Relaxed point defects in LiCd2Al5Te10 (C2)

Each is one defect in a periodic cell, named by the atoms that it adds and removes. Nearby atoms may have rearranged, and its site needn't be the most stable one. Unless it was free, the lattice is the bulk crystal's, which may come from another functional.

Li in place of one Te atom (Al20Cd8Li5Te39, charge -1), relaxed in r2SCAN+rVV10:
72
Lattice="0 11.6741 0 9.7255 0 -9.8208 -9.901 0 -9.9992" pbc="T T T"
Te -0.976 4.345 -17.976
Te -1.073 10.143 -17.772
Al 0.847 8.718 -16.764
Cd -2.075 5.878 -15.879
Te 2.909 10.161 -15.896
Al -2.073 11.665 -15.897
Te 2.744 4.235 -15.811
Te -0.169 1.619 -15.098
Al 4.788 2.869 -14.792
Te -0.013 7.444 -14.681
Te -2.894 10.055 -13.981
Te -3.227 4.273 -13.85
Al 1.896 5.825 -13.902
Cd 1.869 0.123 -13.771
Te -6.048 1.611 -13.053
Al -1.094 2.914 -13.042
Te 3.807 7.379 -12.9
Te -5.978 7.496 -12.847
Te 3.682 1.93 -12.594
Al 5.711 0.311 -12.115
Te 0.782 4.402 -12.018
Al -4.031 5.994 -11.987
Cd -4.028 11.672 -11.944
Cd 5.869 5.754 -11.782
Te 0.806 10.063 -11.802
Te 7.929 7.527 -11.054
Te -2.033 7.318 -10.994
Te -1.917 1.61 -10.904
Al -6.912 2.878 -10.913
Te 7.712 1.501 -10.814
Al 2.877 8.74 -10.808
Li -1.697 4.625 -10.41
Li 8.075 10.413 -10.429
Te 4.958 10.213 -10.163
Te -4.842 4.315 -10.083
Al -0.075 11.635 -9.886
Te -5.038 10.098 -9.818
Te 4.774 4.273 -9.67
Li -8.444 10.671 -9.606
Li 1.358 4.617 -9.325
Te -7.976 7.506 -9.098
Te 1.809 1.586 -8.965
Al -2.86 8.796 -9.009
Te -7.706 1.539 -8.829
Al 6.871 2.884 -8.823
Te 1.933 7.323 -8.839
Cd -5.902 5.891 -7.989
Al -5.722 0.119 -7.908
Te -1.023 10.258 -7.944
Cd 3.967 11.656 -7.942
Te -1.101 4.11 -7.828
Al 3.879 5.927 -7.82
Te 5.804 7.516 -7.011
Te -3.776 7.419 -6.896
Al 0.825 2.701 -6.78
Te 5.937 1.61 -6.705
Te -3.751 1.188 -6.61
Te 2.993 4.124 -6.049
Al -1.913 5.753 -5.986
Te 2.803 10.121 -5.861
Te 0.079 7.277 -5.322
Al 4.871 8.819 -4.923
Li -4.51 9.14 -4.765
Te -0.075 1.413 -4.706
Cd -2.449 11.113 -4.263
Te -2.833 4.204 -4.071
Cd 1.972 5.72 -3.945
Al 1.938 11.671 -3.891
Al -1.072 8.872 -3.575
Te 0.939 10.004 -2.182
Te 0.889 4.2 -1.838
Al 0.003 5.946 -0.087

Li in place of one Te atom (Al20Cd8Li5Te39, charge -3), relaxed in r2SCAN+rVV10:
72
Lattice="0 11.6741 0 9.7255 0 -9.8208 -9.901 0 -9.9992" pbc="T T T"
Al -0.19 5.811 -19.716
Te -0.998 4.111 -17.875
Te -1.023 10.157 -17.749
Al 0.905 8.751 -16.724
Cd -2.068 5.827 -15.918
Al -2.071 11.655 -15.892
Te 2.701 4.272 -15.784
Te 2.994 10.158 -15.847
Te -0.159 1.565 -15.02
Al -5.039 8.806 -14.888
Te -0.034 7.439 -14.678
Te -2.907 10.065 -13.958
Al 1.892 5.859 -13.86
Te -3.22 4.281 -13.811
Cd 1.944 0.121 -13.723
Te -6.091 1.564 -13.04
Al -1.099 2.904 -13.007
Te 3.808 7.402 -12.884
Te -6.011 7.503 -12.814
Te 3.906 1.78 -12.653
Al 5.954 11.551 -12.436
Te 0.836 4.337 -12.016
Al -4.074 5.989 -11.944
Cd -4.045 11.673 -11.921
Cd 5.921 5.808 -11.767
Te 0.826 10.061 -11.782
Te -2.071 7.333 -10.969
Te 7.726 1.349 -10.903
Te -1.935 1.623 -10.865
Al -6.935 2.849 -10.899
Te 7.965 7.379 -10.763
Al 2.896 8.72 -10.753
Li -1.615 4.664 -10.405
Li 7.887 10.242 -10.437
Te -4.858 4.296 -10.057
Te 4.908 10.216 -10.107
Al -0.044 0 -9.901
Te -5.038 10.11 -9.784
Li -8.486 10.549 -9.784
Te 4.779 4.264 -9.685
Li 1.492 4.604 -9.371
Te 1.856 1.609 -8.984
Te -7.974 7.464 -9.038
Al -2.884 8.788 -8.95
Te -7.834 1.436 -8.908
Al 6.849 2.748 -8.932
Te 1.941 7.294 -8.792
Te -0.97 10.246 -7.98
Al -5.813 0.151 -7.908
Cd -5.85 5.914 -7.937
Cd 3.921 11.564 -7.889
Te -0.988 4.227 -7.831
Al 3.956 5.957 -7.827
Te -3.887 1.583 -6.975
Te 5.859 7.567 -6.992
Al 0.973 2.838 -6.817
Te -3.785 7.475 -6.816
Te 5.928 1.566 -6.733
Te 3.099 4.234 -5.998
Al -1.871 5.824 -5.963
Te 2.767 10.092 -5.781
Cd -2.248 11.228 -5.198
Te -0.056 7.408 -5.118
Al -4.95 2.93 -5.002
Te 0.005 1.594 -4.8
Li -4.201 9.362 -4.464
Te -2.851 4.247 -4.097
Cd 1.856 5.787 -3.938
Al 1.823 11.67 -3.861
Al -1.711 9.015 -3.509
Te 0.598 10.049 -2.285
Te 0.906 4.204 -1.781

Li in place of one Te atom (Al20Cd8Li5Te39, charge +2, atomic moments summing to 0.4 μB), relaxed in r2SCAN+rVV10:
72
Lattice="0 11.6741 0 9.7255 0 -9.8208 -9.901 0 -9.9992" pbc="T T T"
Al -0.176 5.81 -19.786
Te -0.91 4.218 -17.839
Te -1.071 10.163 -17.77
Al 0.806 8.673 -16.793
Te 2.875 10.175 -15.949
Al -2.066 11.632 -15.864
Te 2.677 4.263 -15.777
Cd -2.077 5.842 -15.843
Te -0.198 1.612 -15.053
Al -4.987 8.776 -14.912
Te -0.049 7.47 -14.666
Te -2.891 10.04 -13.952
Al 1.809 5.828 -13.863
Te -3.257 4.26 -13.825
Cd 1.721 11.657 -13.83
Te -6.047 1.58 -13.091
Al -1.142 2.899 -12.999
Te 3.624 1.82 -12.8
Te 3.763 7.308 -12.811
Te -5.999 7.544 -12.825
Te 0.748 4.371 -11.996
Al -4.086 5.982 -11.981
Cd -4.034 11.656 -11.955
Cd 5.878 5.698 -11.772
Te 0.767 10.02 -11.785
Al 5.299 0.71 -11.261
Al -6.969 2.817 -10.954
Te -2.062 7.304 -11.015
Te 7.654 1.538 -10.833
Te -1.954 1.599 -10.838
Al 2.804 8.701 -10.772
Te 7.829 7.409 -10.686
Li -1.708 4.635 -10.367
Li 7.966 10.426 -10.369
Te -4.9 4.269 -10.133
Te 4.929 10.147 -10.021
Al -0.028 0.025 -9.944
Te -5.061 10.102 -9.821
Te 4.8 4.248 -9.632
Li -8.389 10.516 -9.609
Li 1.458 4.651 -9.412
Te -8.001 7.464 -9.122
Te 1.88 1.591 -8.975
Al -2.958 8.72 -9.045
Te -7.897 1.482 -8.924
Te 1.944 7.305 -8.771
Al 6.895 2.911 -8.725
Te -0.859 10.038 -8.07
Al -5.902 0.134 -8.006
Cd -5.959 5.813 -8.042
Te -0.944 4.192 -7.791
Al 3.956 5.975 -7.796
Cd 3.93 11.659 -7.751
Te -4.063 1.737 -7.095
Te -3.782 7.304 -6.951
Te 5.888 7.545 -7.025
Al 1.08 2.899 -6.802
Te 5.942 1.591 -6.659
Cd -1.691 0.476 -6.505
Te 3.168 4.246 -5.953
Al -1.877 5.756 -5.929
Te 2.763 9.996 -5.833
Te -0.1 7.475 -5.171
Al -4.93 3.049 -4.994
Li -4.858 8.782 -4.972
Te 0.121 1.612 -4.745
Te -2.778 4.17 -4.037
Cd 1.933 5.793 -3.943
Al 1.991 11.601 -3.916
Al 0.123 7.821 -2.564
Te 0.593 10.352 -2.127
Te 0.836 4.159 -1.853

Li in place of one Te atom (Al20Cd8Li5Te39, charge -2, atomic moments summing to 0.4 μB), relaxed in r2SCAN+rVV10:
72
Lattice="0 11.6741 0 9.7255 0 -9.8208 -9.901 0 -9.9992" pbc="T T T"
Al -0.194 5.881 -19.793
Te -0.99 4.203 -17.913
Te -1.045 10.149 -17.759
Al 0.89 8.74 -16.74
Cd -2.074 5.837 -15.89
Al -2.075 11.656 -15.891
Te 2.677 4.274 -15.83
Te 2.977 10.129 -15.843
Te -0.168 1.585 -15.05
Al -5.029 8.811 -14.908
Al 4.737 2.938 -14.839
Te -0.045 7.455 -14.681
Te -2.903 10.059 -13.963
Al 1.858 5.842 -13.896
Te -3.228 4.278 -13.814
Cd 1.894 0.091 -13.747
Te -6.061 1.577 -13.034
Al -1.107 2.893 -13.011
Te 3.788 7.367 -12.903
Te -5.992 7.504 -12.828
Te 3.738 1.903 -12.64
Al 5.78 0.198 -12.328
Te 0.792 4.377 -12.016
Al -4.055 5.993 -11.941
Cd -4.036 11.657 -11.908
Cd 5.886 5.772 -11.782
Te 0.802 10.055 -11.766
Te 7.968 7.443 -10.996
Te 7.707 1.413 -10.875
Te -1.932 1.609 -10.868
Al -6.921 2.862 -10.898
Te -2.063 7.34 -10.946
Al 2.887 8.719 -10.803
Li -1.632 4.665 -10.41
Li 7.961 10.302 -10.42
Te 4.954 10.221 -10.226
Te -4.847 4.301 -10.048
Al -0.072 11.645 -9.859
Te -5.053 10.089 -9.789
Te 4.782 4.264 -9.679
Li -8.55 10.661 -9.725
Li 1.457 4.606 -9.359
Te -7.977 7.495 -9.071
Te 1.84 1.586 -8.979
Te -7.783 1.482 -8.864
Al 6.862 2.806 -8.88
Al -2.882 8.805 -8.937
Te 1.956 7.314 -8.819
Cd -5.871 5.935 -7.963
Cd 3.974 11.595 -7.965
Al -5.791 0.114 -7.895
Te -1.028 10.285 -7.904
Te -1.028 4.158 -7.84
Al 3.932 5.94 -7.82
Te 5.843 7.54 -7.005
Te -3.842 1.412 -6.805
Al 0.924 2.778 -6.806
Te -3.778 7.457 -6.811
Te 5.93 1.58 -6.727
Te 3.072 4.18 -6.017
Al -1.889 5.774 -5.986
Te 2.802 10.109 -5.849
Te 0.058 7.315 -5.286
Te -0.011 1.535 -4.752
Cd -2.346 11.248 -4.701
Li -4.18 9.208 -4.396
Te -2.861 4.215 -4.099
Cd 1.926 5.743 -3.925
Al 1.894 11.665 -3.894
Al -1.353 8.88 -3.637
Te 0.76 10.003 -2.275
Te 0.901 4.203 -1.794

Cd in place of one Te atom (Al20Cd9Li4Te39, charge +2), loosely relaxed in r2SCAN+rVV10:
72
Lattice="0 11.6741 0 9.7255 0 -9.8208 -9.901 0 -9.9992" pbc="T T T"
Al -0.168 5.867 -19.809
Te -1.029 4.254 -17.934
Te -1.106 10.071 -17.711
Al 0.868 8.745 -16.692
Cd -2.082 5.86 -15.851
Te 3.041 10.053 -15.921
Al -2.13 11.665 -15.943
Te 2.668 4.237 -15.727
Te -0.283 1.644 -15.096
Al -5.057 8.757 -14.882
Al 4.788 2.971 -14.786
Te -0.027 7.502 -14.551
Cd 1.985 0.323 -14.282
Te -2.974 10.149 -13.953
Te -3.239 4.261 -13.84
Al 1.853 5.8 -13.78
Te -6.114 1.642 -13.085
Al -1.156 2.879 -12.978
Te 3.772 7.455 -13.007
Te -6.02 7.502 -12.803
Te 3.804 1.67 -12.676
Cd -0.444 9.569 -12.116
Te 0.813 4.258 -11.981
Al -4.092 5.958 -12.003
Cd -4.139 0.071 -11.907
Al 5.773 0.087 -11.936
Cd 5.837 5.795 -11.84
Te 7.705 1.518 -10.94
Al -6.978 2.87 -10.915
Te -2.077 7.29 -10.899
Te -2.019 1.623 -10.828
Te 7.855 7.469 -10.744
Al 3.371 8.268 -10.614
Li -1.606 4.589 -10.399
Li 8.375 10.612 -10.346
Al -0.191 11.485 -10.159
Te -4.87 4.289 -10.096
Te 4.998 10.149 -9.958
Te -5.068 10.09 -9.821
Te 4.723 4.272 -9.725
Li -8.298 10.459 -9.483
Li 1.558 4.501 -9.374
Te 1.724 1.442 -9.1
Te -8.006 7.437 -8.99
Te -7.869 1.472 -8.897
Al 6.813 2.857 -8.887
Al -3.016 8.705 -8.888
Te 1.914 7.257 -8.81
Te -0.918 10.049 -8.069
Al -5.85 0.132 -7.968
Cd -5.899 5.803 -7.964
Cd 3.828 11.673 -7.86
Te -0.978 4.254 -7.823
Al 3.928 5.886 -7.781
Te -3.974 1.701 -7.064
Te 5.819 7.511 -6.977
Al 0.912 2.737 -6.896
Te 5.879 1.599 -6.764
Te -3.899 7.393 -6.793
Te 3.026 4.141 -6.027
Al -1.972 5.797 -5.975
Cd -1.982 11.666 -5.985
Te 2.766 10.051 -5.828
Te -0.075 7.406 -5.16
Te 0.019 1.571 -4.758
Te -2.809 4.207 -4.049
Cd 1.918 5.767 -3.967
Te -3.121 10.055 -3.944
Al 1.926 11.658 -3.921
Al -0.999 8.697 -3.097
Te 0.957 10.085 -2.092
Te 0.854 4.232 -1.845

Cd in place of one Te atom (Al20Cd9Li4Te39, charge -2), relaxed in r2SCAN+rVV10:
72
Lattice="0 11.6741 0 9.7255 0 -9.8208 -9.901 0 -9.9992" pbc="T T T"
Al -0.111 5.759 -19.713
Te -0.987 4.139 -17.852
Te -1.077 10.133 -17.8
Al 0.889 8.777 -16.76
Cd -2.054 5.85 -15.875
Te 3.028 10.108 -15.9
Al -2.075 11.634 -15.917
Te 2.676 4.327 -15.762
Te -0.167 1.552 -15.055
Al 4.743 2.972 -14.824
Te -0.032 7.49 -14.694
Te -2.93 10.055 -13.982
Cd 1.93 0.045 -13.845
Te -3.245 4.252 -13.846
Al 1.903 5.935 -13.84
Te -6.129 1.54 -13.062
Al -1.1 2.91 -13.046
Te 3.844 7.494 -12.914
Te -6.018 7.493 -12.821
Te 3.687 1.894 -12.672
Al 5.536 0.11 -11.971
Te 0.748 4.435 -12.028
Al -4.086 5.962 -11.986
Cd -4.062 11.661 -11.952
Cd 5.838 5.795 -11.801
Te 0.834 10.061 -11.832
Te -2.096 7.307 -11.002
Te 7.6 1.429 -10.899
Te -1.941 1.616 -10.903
Al -6.96 2.81 -10.909
Al 2.864 8.705 -10.764
Te 7.946 7.302 -10.686
Li 7.944 10.33 -10.558
Li -1.68 4.646 -10.403
Te -4.893 4.29 -10.103
Al -0.035 0.015 -9.983
Te 4.838 10.182 -9.9
Te -5.029 10.132 -9.785
Te 4.775 4.268 -9.675
Li -8.409 10.479 -9.65
Li 1.467 4.569 -9.403
Te 1.831 1.621 -9
Te -7.949 7.433 -9.041
Al -2.917 8.731 -8.982
Te -7.908 1.424 -8.93
Al 6.838 2.801 -8.862
Te 1.913 7.249 -8.818
Te -0.861 10.109 -8.123
Al -5.874 0.164 -7.925
Cd -5.791 5.896 -7.929
Te -0.999 4.212 -7.837
Al 3.92 5.934 -7.82
Cd 3.847 11.659 -7.774
Te -4.023 1.795 -7.139
Te 5.833 7.521 -6.986
Al 0.935 2.803 -6.804
Te -3.778 7.502 -6.791
Te 5.925 1.579 -6.695
Te 3.091 4.165 -6.016
Al -1.932 5.789 -5.99
Cd -2.351 11.336 -5.943
Te 2.728 10.044 -5.786
Te 0.033 7.273 -5.173
Te -0.072 1.475 -4.853
Al 4.849 8.788 -4.9
Te -2.851 4.22 -4.082
Cd 1.961 5.684 -3.91
Al 1.804 11.629 -3.886
Cd -3.173 10.068 -3.754
Al -1.217 8.517 -3.22
Te 0.771 10.014 -2.162
Te 0.865 4.146 -1.811

Cd in place of one Te atom (Al20Cd9Li4Te39, charge -4), loosely relaxed in r2SCAN+rVV10:
72
Lattice="0 11.6741 0 9.7255 0 -9.8208 -9.901 0 -9.9992" pbc="T T T"
Te -0.963 4.238 -17.943
Te -1.075 10.091 -17.685
Al 0.948 8.782 -16.709
Al -2.005 0.038 -15.852
Cd -2.139 5.826 -15.915
Te 2.738 4.178 -15.754
Te 2.936 10.201 -15.838
Te -0.092 1.525 -14.991
Te 0.004 7.308 -14.773
Te -2.98 10.122 -13.962
Te -3.233 4.25 -13.853
Al 1.98 5.81 -13.818
Cd 1.692 11.239 -13.08
Te -6.094 1.547 -13.032
Al -1.126 2.824 -13.007
Te 3.691 7.475 -12.9
Te 3.89 1.711 -12.778
Te -5.988 7.554 -12.821
Cd -0.272 9.207 -12.287
Te 0.814 4.299 -12.053
Al -4.134 5.901 -11.996
Cd 5.618 5.781 -11.906
Cd -3.929 0.13 -11.83
Al 5.742 0.175 -11.819
Al 2.22 9.227 -11.003
Te 7.829 1.424 -10.854
Al -7.038 2.82 -10.932
Te -2.182 7.182 -10.873
Te -1.855 1.669 -10.817
Te 7.811 7.405 -10.795
Al 0.394 11.186 -10.6
Li -1.495 4.554 -10.387
Li 7.849 10.347 -10.204
Te -4.979 4.246 -10.115
Te 4.897 10.12 -10.055
Al -9.895 5.884 -9.997
Te -5.054 10.128 -9.828
Te 4.828 4.262 -9.646
Li 1.66 4.499 -9.463
Li -8.38 10.473 -9.492
Te -7.982 7.466 -9.06
Te -7.898 1.452 -8.902
Te 1.73 1.608 -8.905
Al 6.89 2.822 -8.885
Te 1.966 7.218 -8.9
Al -2.963 8.757 -8.889
Te -0.905 10.119 -8.185
Cd 3.913 0.102 -8.033
Al -5.889 0.09 -7.911
Cd -5.899 5.812 -7.946
Te -0.954 4.278 -7.756
Al 3.851 5.953 -7.809
Te -3.938 1.647 -7.112
Te 5.805 7.534 -7
Al 1.037 2.881 -6.78
Te -3.922 7.454 -6.797
Te 5.973 1.587 -6.743
Al -1.972 5.872 -5.997
Cd -1.934 11.541 -6.045
Te 3.127 4.247 -5.871
Te 2.779 10.125 -5.922
Te -0.081 7.512 -5.18
Al -4.844 2.929 -5.005
Al 4.839 8.841 -4.938
Te 0.017 1.569 -4.746
Te -2.763 4.265 -4.079
Cd 1.899 5.893 -3.962
Al 1.917 11.638 -3.956
Te -3.14 10.127 -3.878
Al -1.052 8.734 -3.097
Te 0.903 10.118 -2.095
Te 0.846 4.264 -1.879

Cd in place of one Te atom (Al20Cd9Li4Te39, charge +1, atomic moments summing to 0.4 μB), relaxed in r2SCAN+rVV10:
72
Lattice="0 11.6741 0 9.7255 0 -9.8208 -9.901 0 -9.9992" pbc="T T T"
Al -0.173 5.859 -19.806
Te -1.032 4.236 -17.938
Te -1.073 10.101 -17.716
Al 0.862 8.721 -16.691
Cd -2.067 5.899 -15.877
Te 3.029 10.048 -15.906
Al -2.168 11.621 -15.918
Te 2.658 4.18 -15.788
Te -0.33 1.623 -15.075
Al 4.78 2.958 -14.805
Te -0.019 7.481 -14.57
Cd 1.952 0.32 -14.267
Te -2.94 10.066 -13.957
Te -3.251 4.304 -13.863
Al 1.868 5.776 -13.857
Te -6.083 1.61 -13.085
Al -1.188 2.911 -12.979
Te 3.813 7.326 -13.042
Te -6.006 7.535 -12.816
Te 3.792 1.677 -12.69
Te 0.815 4.257 -12.02
Al -4.047 6.022 -12.019
Al 5.7 0.042 -11.891
Cd -4.106 11.665 -11.942
Cd 5.815 5.753 -11.817
Cd 0.38 9.529 -11.604
Te -2.025 7.394 -10.957
Te 7.675 1.44 -10.919
Al -6.947 2.871 -10.93
Al 2.816 8.456 -10.902
Te -2.098 1.688 -10.832
Te 7.835 7.454 -10.742
Li -1.518 4.749 -10.387
Li 8.306 10.514 -10.35
Te -4.864 4.342 -10.126
Te 4.784 10.037 -10.071
Al -0.238 0.011 -10.016
Te -5.063 10.083 -9.803
Te 4.741 4.236 -9.704
Li -8.297 10.451 -9.511
Li 1.526 4.519 -9.398
Te 1.742 1.533 -9.03
Te -8.006 7.438 -9.007
Te -7.857 1.469 -8.919
Al 6.815 2.817 -8.877
Al -2.983 8.713 -8.905
Te 1.917 7.196 -8.807
Al -5.861 0.118 -7.953
Cd -5.896 5.812 -7.963
Te -0.917 10.085 -8.027
Cd 3.846 11.613 -7.937
Te -1.008 4.218 -7.804
Al 3.937 5.899 -7.808
Te -3.972 1.678 -7.068
Te 5.822 7.534 -7.01
Te 5.855 1.555 -6.768
Al 0.945 2.806 -6.836
Te -3.883 7.403 -6.809
Te 3.064 4.179 -5.988
Al -1.983 5.783 -5.97
Cd -1.986 0.002 -5.927
Te 2.748 10.056 -5.857
Te -0.084 7.397 -5.162
Al 4.849 8.792 -4.915
Te 0.033 1.584 -4.731
Te -2.815 4.177 -4.052
Cd 1.93 5.793 -3.946
Te -3.142 10.045 -3.927
Al 1.935 11.652 -3.931
Al -1.021 8.677 -3.1
Te 0.934 10.081 -2.108
Te 0.863 4.224 -1.841

Cd in place of one Te atom (Al20Cd9Li4Te39, charge -3, atomic moments summing to 0.4 μB), loosely relaxed in r2SCAN+rVV10:
72
Lattice="0 11.6741 0 9.7255 0 -9.8208 -9.901 0 -9.9992" pbc="T T T"
Te -0.986 4.234 -17.99
Te -1.086 10.104 -17.688
Al 0.938 8.786 -16.718
Al -2.019 0.052 -15.865
Cd -2.16 5.783 -15.94
Te 2.887 10.217 -15.765
Te 2.76 4.248 -15.724
Te -0.119 1.623 -15.076
Al -5.018 8.844 -14.924
Te -0.032 7.296 -14.805
Te -3.262 4.245 -13.858
Te -2.938 10.14 -13.949
Al 1.934 5.841 -13.792
Cd 1.433 11.485 -13.232
Te -6.078 1.554 -13.023
Al -1.145 2.85 -13.026
Te 3.833 1.671 -12.783
Te -5.972 7.567 -12.82
Te 3.594 7.562 -12.8
Cd -0.103 9.104 -12.311
Te 0.777 4.325 -12.038
Al -4.118 5.919 -12.003
Al 5.698 0.123 -11.867
Cd 5.62 5.878 -11.893
Cd -3.941 0.123 -11.803
Te 7.77 1.398 -10.894
Te -1.747 1.55 -10.886
Al -7.006 2.827 -10.918
Te -2.141 7.174 -10.893
Te 7.828 7.434 -10.796
Al 2.296 8.991 -10.715
Al 0.665 11.107 -10.629
Li -1.646 4.443 -10.366
Li 7.833 10.334 -10.199
Te -4.929 4.252 -10.11
Al -9.88 5.895 -10.01
Te 4.89 10.095 -10.034
Te -5.065 10.126 -9.789
Te 4.794 4.279 -9.693
Li 1.612 4.467 -9.454
Li -8.464 10.554 -9.508
Te -7.972 7.481 -9.063
Te -7.873 1.481 -8.871
Te 1.773 1.605 -8.918
Al 6.862 2.824 -8.929
Al -2.937 8.761 -8.933
Te 1.903 7.168 -8.746
Te -0.861 10.135 -8.287
Cd 3.934 0.098 -8
Cd -5.874 5.84 -7.959
Al -5.895 0.087 -7.862
Al 3.902 5.917 -7.792
Te -0.972 4.248 -7.747
Te -3.939 1.647 -7.087
Te 5.819 7.541 -7.011
Te 5.973 1.615 -6.758
Al 1.024 2.853 -6.785
Te -3.888 7.477 -6.819
Cd -1.887 11.539 -6.105
Al -1.975 5.864 -5.989
Te 3.12 4.226 -5.887
Te 2.815 10.125 -5.9
Te -0.082 7.503 -5.18
Al -4.863 2.926 -4.983
Te 0.019 1.56 -4.744
Te -2.809 4.297 -4.042
Cd 1.919 5.897 -3.967
Te -3.137 10.115 -3.933
Al 1.933 11.645 -3.945
Al -1.048 8.75 -3.111
Te 0.923 10.106 -2.107
Te 0.872 4.263 -1.878

Cd in place of one Li atom (Al20Cd9Li3Te40, charge +1), loosely relaxed in r2SCAN+rVV10:
72
Lattice="0 11.6741 0 9.7255 0 -9.8208 -9.901 0 -9.9992" pbc="T T T"
Te -0.989 4.196 -17.928
Te -1.085 10.097 -17.684
Al 0.967 8.676 -16.815
Cd -2.065 5.818 -15.863
Te 3.005 10.059 -15.9
Te 2.712 4.213 -15.76
Al -2.095 11.667 -15.823
Te -0.149 1.563 -15.063
Al -5.011 8.763 -14.915
Te -0.023 7.431 -14.742
Te -2.907 10.025 -13.959
Al 1.852 5.815 -13.866
Te -3.2 4.218 -13.834
Cd 1.861 11.636 -13.839
Te -6.034 1.57 -13.073
Al -1.086 2.854 -13.006
Te 3.742 7.418 -12.988
Te -5.963 7.472 -12.837
Te 3.857 1.673 -12.737
Te 0.866 4.26 -12.023
Al -4.023 5.945 -11.993
Al 5.686 0.021 -11.917
Cd 5.723 5.761 -11.879
Cd -4.024 11.632 -11.914
Te 0.743 10.039 -11.797
Al -6.906 2.914 -10.99
Te -2.04 7.3 -11.016
Te 7.673 1.437 -10.881
Al 2.746 8.589 -10.859
Te -1.953 1.6 -10.845
Te 7.867 7.333 -10.788
Li -1.542 4.665 -10.408
Te -4.837 4.278 -10.111
Cd -9.673 0.035 -9.965
Al -9.829 5.806 -9.971
Li 7.463 9.981 -10.024
Te 4.748 10.124 -10.013
Te -5.071 10.024 -9.857
Al -0.072 11.67 -9.91
Te 4.747 4.234 -9.72
Li 1.421 4.602 -9.381
Te -7.934 7.416 -9.136
Te 1.809 1.604 -8.959
Al -2.968 8.663 -8.996
Te -7.729 1.654 -8.826
Al 6.822 2.874 -8.831
Te 1.914 7.254 -8.795
Cd -5.883 5.809 -7.976
Te -0.906 10.034 -8.049
Al -5.858 11.665 -7.972
Cd 3.869 0.016 -7.815
Te -1.007 4.236 -7.778
Al 3.929 5.92 -7.839
Te -3.974 1.612 -7.121
Te 5.85 7.491 -7.01
Al 0.95 2.844 -6.786
Te -3.866 7.424 -6.839
Te 5.928 1.586 -6.719
Te 3.082 4.205 -5.989
Al -1.978 5.829 -5.96
Cd -1.974 11.634 -5.982
Te 2.77 10.028 -5.835
Te -0.065 7.434 -5.128
Al -4.91 2.918 -5.036
Te 0.033 1.535 -4.724
Te -2.818 4.192 -4.071
Cd 1.941 5.803 -3.959
Te -3.092 10.03 -3.897
Al 1.969 11.636 -3.919
Al -0.967 8.709 -3.041
Te 1.114 9.994 -2.044
Te 0.865 4.192 -1.88

Cd in place of one Al atom (Al19Cd9Li4Te40, charge -1), relaxed in r2SCAN+rVV10:
72
Lattice="0 11.6741 0 9.7255 0 -9.8208 -9.901 0 -9.9992" pbc="T T T"
Te -1.049 4.072 -17.838
Te -1.062 10.093 -17.701
Al 0.917 8.71 -16.706
Cd -2.088 5.766 -15.898
Te 3.004 10.114 -15.858
Al -2.106 11.633 -15.889
Te 2.665 4.223 -15.778
Te -0.202 1.554 -15.032
Te -0.079 7.401 -14.68
Te -2.92 10.017 -13.975
Al 1.815 5.806 -13.854
Cd 1.836 0.002 -13.824
Te -3.249 4.238 -13.8
Te -6.04 1.54 -13.098
Al -1.138 2.858 -12.996
Te 3.695 7.421 -12.996
Te -6.013 7.501 -12.816
Te 3.813 1.707 -12.724
Te 0.813 4.262 -12.008
Al -4.1 5.946 -11.957
Al 5.721 0.121 -11.902
Cd 5.749 5.86 -11.85
Cd -4.042 11.617 -11.948
Te 0.737 10.052 -11.783
Al -6.981 2.822 -10.986
Te -2.092 7.293 -10.992
Te 7.696 1.446 -10.869
Al 2.799 8.668 -10.853
Te -1.989 1.598 -10.834
Te 7.719 7.557 -10.793
Li -1.641 4.63 -10.41
Li 8.175 10.462 -10.307
Te -4.926 4.269 -10.096
Cd -9.895 5.839 -9.999
Te 4.852 10.119 -10.039
Al -0.086 0.011 -9.911
Te -5.033 10.113 -9.792
Te 4.745 4.264 -9.731
Li -8.356 10.459 -9.503
Li 1.461 4.63 -9.402
Te 1.815 1.594 -8.98
Te -7.892 7.557 -9.018
Al -2.978 8.67 -8.969
Te -7.867 1.449 -8.943
Al 6.801 2.825 -8.833
Te 1.922 7.296 -8.821
Cd -5.915 5.861 -7.968
Te -0.916 10.055 -8.041
Al -5.89 0.117 -7.924
Al 3.93 5.945 -7.866
Cd 3.874 11.613 -7.872
Te -0.993 4.254 -7.807
Te -3.985 1.703 -7.093
Te 5.84 7.502 -6.998
Al 0.964 2.856 -6.82
Te -3.866 7.425 -6.819
Te 5.869 1.54 -6.719
Cd -2.003 0.002 -5.995
Te 3.076 4.239 -6.02
Al -1.986 5.809 -5.963
Te 2.744 10.016 -5.842
Te -0.092 7.403 -5.132
Al -4.952 2.973 -5.001
Al 4.862 8.76 -4.908
Te 0.031 1.553 -4.782
Te -2.845 4.223 -4.046
Te -3.177 10.113 -3.965
Cd 1.919 5.765 -3.92
Al 1.935 11.632 -3.928
Al -1.09 8.711 -3.107
Te 0.882 10.104 -2.112
Te 0.872 4.07 -1.985
